Relaxed surfaces of CrTc2C2 (P63/mmc)

Miller indices refer to the conventional cell with roughly a = 2.8 Å, c = 14.9 Å. A slab's termination, or an adsorbate's site, needn't be the most stable one. Unless it was free, the lattice is the bulk crystal's, which may come from another functional.

A (10-10) slab (20 C, 10 Cr and 20 Tc atoms), relaxed in PBEsol:
50
Lattice="2.7682 0 0 0 14.9296 0 0 0 24.8285" pbc="T T F"
Tc 1.384 1.1 7.251
Tc 1.384 6.365 7.251
Cr 1.384 3.732 7.441
C 1.384 9.875 7.463
C 1.384 12.52 7.463
C 0 2.419 7.989
C 0 5.046 7.989
Tc 0 8.569 8.002
Cr 0 11.197 8.048
Tc 0 13.826 8.002
Tc 0 1.076 9.591
Cr 0 3.732 9.631
Tc 0 6.389 9.591
C 0 9.906 9.655
C 0 12.488 9.655
C 1.384 2.426 10.421
C 1.384 5.039 10.421
Tc 1.384 8.538 10.413
Cr 1.384 11.197 10.431
Tc 1.384 13.856 10.413
Tc 1.384 1.072 12.017
Cr 1.384 3.732 12.02
Tc 1.384 6.393 12.017
C 1.384 9.901 12.022
C 1.384 12.493 12.022
C 0 2.436 12.806
C 0 5.029 12.806
Tc 0 8.536 12.812
Cr 0 11.197 12.809
Tc 0 13.858 12.812
Tc 0 1.074 14.416
Cr 0 3.732 14.397
Tc 0 6.391 14.416
C 0 9.891 14.408
C 0 12.504 14.408
C 1.384 2.441 15.173
C 1.384 5.023 15.173
Tc 1.384 8.541 15.238
Cr 1.384 11.197 15.197
Tc 1.384 13.853 15.238
Tc 1.384 1.104 16.827
Cr 1.384 3.732 16.781
Tc 1.384 6.361 16.827
C 1.384 9.884 16.84
C 1.384 12.511 16.84
C 0 2.41 17.366
C 0 5.055 17.366
Cr 0 11.197 17.387
Tc 0 8.565 17.578
Tc 0 13.83 17.578

A (0001) slab (4 C, 2 Cr and 4 Tc atoms), relaxed in PBEsol:
10
Lattice="2.7682 0 0 -1.3841 2.3974 0 0 0 27.2205" pbc="T T F"
Tc 0 1.598 7.283
C 1.384 0.799 8.562
Cr 0 1.598 9.887
C 1.384 0.799 11.171
Tc 0 1.598 12.548
Tc 1.384 0.799 14.672
C 0 1.598 16.049
Cr 1.384 0.799 17.333
C 0 1.598 18.659
Tc 1.384 0.799 19.937

A (10-11) slab (20 C, 10 Cr and 20 Tc atoms), relaxed in PBEsol:
50
Lattice="2.7682 0 0 1.3841 15.1209 0 0 0 26.2905" pbc="T T F"
C 1.384 9.539 7.47
Tc 2.768 8.214 7.825
C 1.384 12.172 7.892
Tc 2.768 0.571 8.217
Cr 2.768 10.805 8.255
Tc 2.768 13.404 8.62
Cr 2.768 3.145 8.813
Tc 2.768 5.842 9.025
C 1.384 1.75 9.165
C 1.384 4.37 9.516
C 2.768 9.224 9.619
C 2.768 11.804 10.034
Tc 1.384 7.774 10.181
Tc 1.384 0.174 10.53
Cr 1.384 10.408 10.592
Cr 1.384 2.792 10.973
Tc 1.384 13.04 10.998
Tc 1.384 5.425 11.373
C 2.768 1.382 11.558
C 2.768 3.958 11.955
C 1.384 8.886 11.978
C 1.384 11.442 12.374
Tc 2.768 7.419 12.543
Tc 1.384 14.911 12.921
Cr 2.768 10.041 12.954
Cr 2.768 2.419 13.337
Tc 2.768 12.67 13.369
Tc 2.768 5.041 13.748
C 1.384 1.019 13.917
C 1.384 3.574 14.312
C 2.768 8.502 14.335
C 2.768 11.079 14.733
Tc 1.384 7.036 14.917
Cr 1.384 9.669 15.317
Tc 2.768 14.541 15.293
Cr 1.384 2.052 15.699
Tc 1.384 12.287 15.76
Tc 1.384 4.686 16.11
C 2.768 0.657 16.257
C 2.768 3.237 16.671
C 1.384 8.09 16.775
C 1.384 10.71 17.125
Tc 2.768 6.618 17.266
Cr 2.768 9.316 17.478
Tc 1.384 14.177 17.67
Cr 2.768 1.655 18.035
Tc 2.768 11.889 18.073
C 1.384 0.288 18.398
Tc 2.768 4.246 18.465
C 1.384 2.921 18.82

A (20-21) slab (36 C, 18 Cr and 36 Tc atoms), relaxed in PBEsol:
90
Lattice="2.7682 0 0 1.3841 29.9553 0 0 0 25.5995" pbc="T T F"
C 1.384 9.708 7.483
C 1.384 12.363 7.691
Tc 1.384 15.885 7.739
Tc 2.768 8.418 7.946
Cr 1.384 18.506 8.127
Tc 1.384 21.152 8.147
Cr 2.768 11.032 8.167
Tc 2.768 13.651 8.323
C 2.768 17.154 8.567
C 1.384 24.642 8.65
C 2.768 19.777 8.772
Tc 2.768 0.858 8.937
C 1.384 27.284 8.869
Tc 2.768 23.297 9.076
Cr 2.768 3.458 9.335
Tc 2.768 6.157 9.338
Cr 2.768 25.915 9.34
Tc 2.768 28.541 9.506
C 2.768 9.569 9.654
C 1.384 2.098 9.796
C 1.384 4.73 9.944
C 2.768 12.17 9.86
Tc 2.768 15.688 10.067
Tc 1.384 8.17 10.332
Cr 2.768 18.335 10.309
Cr 1.384 10.825 10.528
Tc 2.768 20.99 10.476
Tc 1.384 13.48 10.722
C 2.768 24.493 10.834
C 1.384 16.974 10.995
C 2.768 27.073 11.044
C 1.384 19.578 11.196
Tc 1.384 0.631 11.272
Cr 1.384 3.275 11.515
Tc 1.384 23.07 11.477
Tc 1.384 5.928 11.714
Cr 1.384 25.721 11.707
Tc 1.384 28.376 11.909
C 1.384 9.424 12.032
C 2.768 1.909 12.204
C 1.384 12.001 12.223
C 2.768 4.515 12.406
Tc 1.384 15.499 12.484
Tc 2.768 8.005 12.711
Cr 1.384 18.152 12.688
Cr 2.768 10.652 12.912
Tc 1.384 20.799 12.889
Tc 2.768 13.305 13.115
C 1.384 24.289 13.194
C 2.768 16.803 13.377
C 1.384 26.895 13.396
C 2.768 19.38 13.568
Tc 2.768 0.428 13.691
Cr 2.768 3.083 13.892
Tc 2.768 22.876 13.886
Tc 2.768 5.735 14.122
Cr 2.768 25.529 14.084
Tc 2.768 28.173 14.327
C 2.768 9.226 14.404
C 1.384 1.731 14.555
C 2.768 11.83 14.604
C 1.384 4.311 14.765
Tc 2.768 15.324 14.877
Tc 1.384 7.814 15.123
Cr 2.768 17.979 15.072
Cr 1.384 10.47 15.291
Tc 2.768 20.634 15.267
Tc 1.384 13.117 15.533
C 1.384 16.634 15.739
C 2.768 24.074 15.656
C 2.768 26.707 15.803
C 1.384 19.235 15.945
Tc 1.384 0.263 16.093
Cr 1.384 2.889 16.259
Tc 1.384 22.648 16.262
Cr 1.384 25.346 16.264
Tc 1.384 5.507 16.523
C 2.768 1.52 16.731
Tc 1.384 27.946 16.662
C 1.384 9.028 16.827
C 2.768 4.162 16.95
C 1.384 11.65 17.033
Tc 1.384 15.153 17.277
Cr 1.384 17.772 17.433
Tc 2.768 7.652 17.452
Cr 2.768 10.299 17.472
Tc 1.384 20.386 17.653
Tc 2.768 12.919 17.861
C 2.768 16.442 17.908
C 2.768 19.096 18.116

A (10-12) slab (20 C, 10 Cr and 20 Tc atoms), relaxed in PBEsol with the first 20 atoms held:
50
Lattice="2.7682 0 0 0 15.6807 0 0 0 26.6135" pbc="T T F"
Tc 0 6.176 11.338
Cr 0 1.11 11.39
C 1.384 10.181 11.785
C 1.384 15.316 11.755
Tc 0 3.641 12.202
Cr 0 8.706 12.151
C 1.384 2.097 12.546
Tc 1.384 13.527 12.86
Tc 0 11.237 12.963
C 0 6.987 13.277
Tc 1.384 5.443 13.62
Cr 1.384 0.377 13.672
C 0 14.583 14.038
C 0 9.448 14.068
Cr 1.384 7.973 14.433
Tc 1.384 2.908 14.485
C 0 1.364 14.828
Tc 0 12.794 15.142
Tc 1.384 10.504 15.246
C 1.384 6.254 15.56
C 1.384 11.372 7.5
Cr 0 10.113 7.795
Tc 1.384 14.953 8.34
Tc 0 12.651 8.368
C 0 8.427 8.72
Tc 1.384 6.951 9.074
Cr 1.384 1.78 9.308
C 0 0.352 9.415
C 0 10.887 9.577
Tc 1.384 4.415 9.93
Cr 1.384 9.411 9.937
C 0 2.89 10.197
Tc 0 14.267 10.545
Tc 1.384 11.975 10.677
C 1.384 7.69 10.972
Tc 0 4.715 15.891
Cr 0 15.347 15.952
C 1.384 13.889 16.288
C 1.384 8.691 16.411
Cr 0 7.243 16.666
Tc 0 2.232 16.761
C 1.384 0.712 17.098
Tc 1.384 12.078 17.433
Tc 0 9.773 17.48
C 0 5.518 17.765
Tc 1.384 4.077 18.147
Cr 1.384 14.598 18.195
C 0 13.199 18.338
Tc 1.384 1.412 19.023
C 0 0.067 19.178

A (10-13) slab (20 C, 10 Cr and 20 Tc atoms), relaxed in PBEsol:
50
Lattice="2.7682 0 0 1.3841 16.5716 0 0 0 25.9168" pbc="T T F"
C 1.384 10.562 7.477
Cr 2.768 9.28 7.6
C 2.768 7.483 8.268
Tc 1.384 5.995 8.423
Tc 2.768 11.724 8.494
Tc 1.384 14.005 8.756
Tc 1.384 3.236 8.905
C 2.768 1.762 9.094
C 2.768 9.805 9.475
Cr 1.384 8.304 9.637
C 2.768 15.013 9.914
Cr 1.384 16.467 9.927
C 1.384 6.44 10.4
Tc 2.768 4.883 10.531
Tc 1.384 10.753 10.699
Tc 2.768 13.064 10.84
Tc 2.768 2.287 11.058
C 1.384 0.699 11.194
C 1.384 8.8 11.586
Cr 2.768 7.293 11.729
Cr 2.768 15.432 12.026
C 1.384 13.928 12.173
C 2.768 5.441 12.573
Tc 1.384 3.891 12.697
Tc 2.768 9.704 12.873
Tc 1.384 11.995 13.044
Tc 1.384 1.235 13.219
C 1.384 16.257 13.344
C 2.768 7.77 13.743
Cr 1.384 6.266 13.891
Cr 1.384 14.405 14.188
C 2.768 12.898 14.331
C 1.384 4.428 14.723
Tc 2.768 2.84 14.859
Tc 1.384 8.634 15.077
Tc 2.768 10.945 15.217
Tc 2.768 0.244 15.385
C 2.768 15.258 15.517
Cr 2.768 5.232 15.99
C 1.384 6.686 16.003
Cr 2.768 13.394 16.279
C 1.384 11.894 16.442
C 2.768 3.365 16.823
Tc 1.384 1.89 17.012
Tc 2.768 7.693 17.16
Tc 1.384 9.974 17.422
Tc 2.768 15.704 17.494
C 1.384 14.215 17.649
Cr 1.384 12.418 18.317
C 2.768 11.136 18.44

A (20-23) slab (36 C, 18 Cr and 36 Tc atoms), relaxed in PBEsol with the first 40 atoms held:
90
Lattice="2.7682 0 0 1.3841 30.7132 0 0 0 26.2877" pbc="T T F"
C 2.768 0.875 10.91
Tc 2.768 14.811 10.979
Tc 1.384 4.903 11.058
Tc 2.768 22.442 11.173
Tc 1.384 12.534 11.253
C 1.384 26.47 11.321
C 2.768 3.388 11.516
Cr 2.768 17.395 11.601
Cr 2.768 25.026 11.796
C 1.384 8.319 11.881
C 1.384 15.951 12.076
Tc 1.384 29.887 12.144
Tc 2.768 19.979 12.224
Tc 2.768 6.805 12.339
Tc 2.768 27.61 12.418
C 1.384 10.833 12.487
C 1.384 18.464 12.681
Cr 2.768 1.757 12.767
Cr 2.768 9.389 12.961
C 2.768 23.395 13.047
C 1.384 0.313 13.241
Tc 1.384 14.249 13.31
Tc 2.768 4.341 13.389
Tc 1.384 21.881 13.504
Tc 2.768 11.973 13.583
C 2.768 25.909 13.652
C 1.384 2.827 13.846
Cr 1.384 16.833 13.932
Cr 1.384 24.465 14.126
C 2.768 7.758 14.212
C 2.768 15.389 14.406
Tc 2.768 29.325 14.475
Tc 1.384 19.417 14.555
Tc 1.384 6.244 14.669
Tc 1.384 27.049 14.749
C 2.768 10.271 14.818
C 2.768 17.903 15.012
Cr 1.384 1.196 15.097
Cr 1.384 8.827 15.292
C 1.384 22.834 15.377
C 1.384 9.294 7.446
Tc 2.768 7.962 7.701
C 1.384 11.898 8.093
Cr 2.768 10.511 8.34
C 2.768 24.397 8.614
Tc 1.384 15.389 8.695
Tc 2.768 5.365 8.77
Tc 2.768 13.077 8.915
Tc 1.384 23.053 8.864
C 2.768 27.001 9.236
C 1.384 3.952 9.257
Cr 1.384 17.912 9.479
Cr 1.384 25.606 9.492
C 2.768 8.803 9.569
C 2.768 16.492 9.725
Tc 1.384 20.582 9.904
Tc 2.768 30.472 9.87
Tc 1.384 7.312 10.016
Tc 1.384 28.172 10.067
C 2.768 11.362 10.191
C 2.768 19.08 10.281
Cr 1.384 2.312 10.5
Cr 1.384 9.93 10.634
C 1.384 23.926 10.73
C 1.384 30.48 15.537
Tc 2.768 13.683 15.645
Tc 1.384 3.804 15.703
Tc 2.768 21.305 15.806
Tc 1.384 11.407 15.946
C 1.384 25.371 16.01
C 2.768 2.313 16.155
Cr 2.768 16.291 16.191
Cr 2.768 23.954 16.244
C 1.384 7.151 16.607
C 1.384 14.848 16.662
Tc 1.384 28.781 16.814
Tc 2.768 18.809 16.852
Tc 2.768 5.648 16.991
Tc 2.768 26.478 17.033
C 1.384 9.734 17.207
C 1.384 17.369 17.328
Cr 2.768 0.632 17.389
Cr 2.768 8.319 17.418
C 2.768 29.951 17.643
Tc 2.768 3.183 18.02
Tc 1.384 13.183 17.998
Tc 2.768 10.892 18.197
C 1.384 1.835 18.271
Cr 1.384 15.757 18.381
C 2.768 14.524 18.768

A (20-25) slab (40 C, 20 Cr and 40 Tc atoms), relaxed in PBEsol with the first 40 atoms held:
100
Lattice="2.7682 0 0 1.3841 32.1754 0 0 0 27.0109" pbc="T T F"
Tc 2.768 2.953 11.622
C 1.384 9.507 11.67
Cr 2.768 16.128 11.744
C 1.384 22.749 11.819
Tc 1.384 27.01 11.807
C 1.384 1.389 11.855
Cr 2.768 8.01 11.93
Tc 2.768 29.302 11.866
C 1.384 14.63 12.004
Tc 2.768 21.184 12.052
Tc 2.768 18.594 12.734
C 1.384 25.148 12.782
C 2.768 6.214 12.931
Tc 2.768 10.476 12.92
Cr 2.768 31.769 12.857
Tc 1.384 12.768 12.979
C 1.384 17.03 12.967
Cr 2.768 23.651 13.042
C 1.384 30.272 13.117
Tc 1.384 4.65 13.164
Tc 1.384 2.06 13.847
C 2.768 8.614 13.894
Cr 1.384 15.235 13.969
C 2.768 21.856 14.044
Tc 2.768 26.117 14.032
C 2.768 0.495 14.08
Tc 1.384 28.409 14.091
Cr 1.384 7.116 14.154
C 2.768 13.737 14.229
Tc 1.384 20.291 14.277
Tc 1.384 17.701 14.959
C 2.768 24.255 15.007
Tc 1.384 9.583 15.145
Cr 1.384 30.876 15.081
C 1.384 5.321 15.156
Tc 2.768 11.875 15.204
C 2.768 16.137 15.192
Cr 1.384 22.758 15.267
C 2.768 29.378 15.341
Tc 2.768 3.757 15.389
C 1.384 10.984 7.485
Tc 2.768 22.991 7.633
C 1.384 24.345 7.573
Cr 2.768 9.712 7.688
Tc 2.768 20.272 8.323
Tc 2.768 12.209 8.432
C 2.768 7.955 8.474
Tc 1.384 14.496 8.563
C 1.384 18.809 8.602
Cr 2.768 25.423 8.634
C 1.384 26.83 8.591
Tc 1.384 6.477 8.739
Tc 1.384 3.757 9.413
C 2.768 10.36 9.523
Cr 1.384 17.014 9.563
C 2.768 23.556 9.602
Tc 2.768 27.884 9.572
C 2.768 2.296 9.698
C 2.768 15.566 9.661
Tc 1.384 30.188 9.691
Cr 1.384 8.868 9.78
Tc 1.384 22.016 9.832
Tc 1.384 19.473 10.528
C 2.768 25.998 10.586
Cr 2.768 0.482 10.681
C 1.384 7.057 10.678
Tc 1.384 11.387 10.687
Tc 2.768 13.695 10.709
C 2.768 17.898 10.769
Cr 1.384 24.521 10.818
C 2.768 31.196 10.83
Tc 2.768 5.51 10.926
Tc 2.768 1.2 16.085
Cr 2.768 14.371 16.126
C 1.384 7.69 16.205
Cr 2.768 6.231 16.333
C 1.384 20.897 16.331
Tc 1.384 25.215 16.289
Tc 2.768 27.511 16.32
C 2.768 31.828 16.333
C 1.384 12.88 16.381
Tc 2.768 19.355 16.486
Tc 2.768 16.763 17.149
Cr 2.768 30.021 17.234
C 2.768 4.416 17.314
Tc 2.768 8.755 17.306
Cr 2.768 21.941 17.295
C 1.384 23.374 17.291
C 1.384 15.269 17.407
Tc 1.384 11.03 17.454
C 1.384 28.529 17.49
Tc 1.384 2.955 17.597
Cr 1.384 13.521 18.213
Tc 1.384 0.235 18.273
C 2.768 12.247 18.412
Tc 2.768 24.377 18.438
C 1.384 30.931 18.54
Tc 1.384 26.679 18.571
Cr 1.384 29.173 19.324
C 2.768 27.898 19.525
